Relaxed structures: P63mc ZnS(10-10) [4H polytype] on Cmcm BaZnOS(010)

1 cell of ZnS(10-10) on 2 of BaZnOS(010), with [1-210] along [100]; the film is strained by +3.6% and −1.9% in the plane and −0.9% along its normal. The learned potential PET-MAD placed the film on the substrate, for up to three pairs of terminations. DFT then relaxed up to 6 Å on each side of the interface, with the rest of the substrate held and the rest of the film rigid, and the same atoms of each slab alone.

The interface (12 Ba, 12 O, 36 S and 36 Zn atoms), relaxed in r2SCAN+rVV10:
96
Lattice="3.932 0 0 0 12.1887 0 0 0 51.84" pbc="T T F"
S 1.965 1.525 6.744
S 1.965 7.619 6.744
Zn 3.93 1.521 7.912
Ba 1.967 4.568 7.912
Zn 3.93 7.616 7.912
Ba 1.967 10.662 7.912
O 3.928 3.073 9.206
O 3.929 6.058 9.195
O 3.928 9.168 9.206
O 3.929 12.152 9.195
Ba 1.97 1.526 10.55
Zn 0 4.57 10.494
Ba 1.97 7.62 10.55
Zn 0 10.664 10.494
S 1.966 4.571 11.689
S 1.966 10.665 11.689
S 0 1.524 13.141
S 0 7.618 13.141
Ba 0 4.571 14.253
Ba 0 10.665 14.253
Zn 1.966 1.524 14.361
Zn 1.966 7.618 14.361
O 1.966 0 15.625
O 1.966 3.047 15.625
O 1.966 6.094 15.625
O 1.966 9.142 15.625
Zn 1.966 4.571 16.889
Zn 1.966 10.665 16.889
Ba 0 1.524 16.996
Ba 0 7.618 16.996
S 0 4.571 18.108
S 0 10.665 18.108
S 1.967 1.537 19.515
S 1.966 7.589 19.575
Zn 0.001 1.532 20.699
Ba 1.966 4.576 20.676
Ba 1.966 10.636 20.689
Zn 0 7.591 20.805
O 0.001 0.026 21.967
O 0.001 3.022 22.014
O 0.001 6.094 22.112
O 0 9.099 22.059
Ba 1.968 1.422 23.255
Zn 0.001 4.534 23.312
Zn 0.001 10.673 23.319
Ba 1.966 7.687 23.448
S 1.967 10.746 24.442
S 1.967 4.352 24.506
S 1.978 7.518 26.569
Zn 1.974 5.268 26.688
Zn 0.012 8.332 27.589
S 0.01 10.602 27.566
S 0.008 4.433 27.657
Zn 0.01 2.263 28.188
Zn 1.976 11.013 28.642
S 1.976 1.287 28.701
S 0.011 7.503 29.842
Zn 0.009 5.221 29.89
Zn 1.975 2.074 30.941
S 1.975 4.395 30.887
Zn 1.976 8.193 30.914
S 1.977 10.504 30.939
S 0.009 1.342 31.946
Zn 0.011 11.21 31.968
Zn 1.977 5.114 33.104
S 1.976 7.435 33.126
Zn 0.01 2.063 34.155
S 0.011 4.383 34.156
Zn 0.01 8.158 34.174
S 0.011 10.478 34.175
S 1.975 1.342 35.204
Zn 1.977 11.21 35.226
Zn 0.011 5.114 36.362
S 0.011 7.435 36.384
Zn 1.976 2.063 37.413
S 1.977 4.383 37.414
Zn 1.976 8.158 37.432
S 1.977 10.478 37.434
S 0.009 1.342 38.463
Zn 0.011 11.21 38.484
Zn 1.977 5.114 39.621
S 1.976 7.435 39.643
Zn 0.011 8.177 40.63
Zn 0.01 2.087 40.677
S 0.011 4.405 40.653
S 0.011 10.495 40.711
Zn 1.976 11.332 41.681
S 1.976 1.424 41.777
Zn 0.01 4.916 42.947
S 0.011 7.391 42.853
Zn 1.976 8.325 43.402
S 1.976 4.543 44.034
S 1.976 10.504 43.977
Zn 1.978 2.267 44.1
Zn 0.009 11.622 44.473
S 0.011 1.494 45.11

The strained slab of P63mc ZnS(10-10) [4H polytype] alone (24 S and 24 Zn atoms), relaxed in r2SCAN+rVV10:
48
Lattice="3.932 0 0 0 12.1887 0 0 0 32" pbc="T T F"
S 1.977 7.576 6.685
Zn 1.975 5.516 7.322
Zn 0.012 8.348 7.692
S 0.01 4.399 7.82
S 0.01 10.624 7.762
Zn 0.01 2.219 8.392
Zn 1.976 10.997 8.848
S 1.977 1.283 8.944
S 0.011 7.505 10.018
Zn 0.01 5.226 10.113
S 1.976 4.389 11.086
Zn 1.977 8.169 11.113
S 1.977 10.487 11.144
Zn 1.976 2.071 11.161
S 0.01 1.329 12.151
Zn 0.011 11.197 12.173
Zn 1.978 5.101 13.309
S 1.977 7.422 13.332
Zn 0.01 2.05 14.36
S 0.011 4.37 14.361
Zn 0.011 8.145 14.379
S 0.012 10.465 14.381
S 1.976 1.329 15.41
Zn 1.977 11.197 15.431
Zn 0.012 5.101 16.568
S 0.011 7.422 16.59
Zn 1.976 2.05 17.619
S 1.977 4.37 17.619
Zn 1.977 8.145 17.638
S 1.978 10.465 17.639
S 0.01 1.329 18.668
Zn 0.011 11.197 18.69
Zn 1.978 5.101 19.826
S 1.977 7.422 19.848
Zn 0.011 8.164 20.835
Zn 0.011 2.074 20.883
S 0.011 4.392 20.859
S 0.011 10.482 20.916
Zn 1.977 11.319 21.886
S 1.977 1.41 21.982
S 0.011 7.378 23.058
Zn 0.011 4.903 23.152
Zn 1.977 8.312 23.608
S 1.976 4.529 24.239
S 1.976 10.491 24.183
Zn 1.978 2.254 24.306
Zn 0.01 11.609 24.678
S 0.012 1.48 25.315
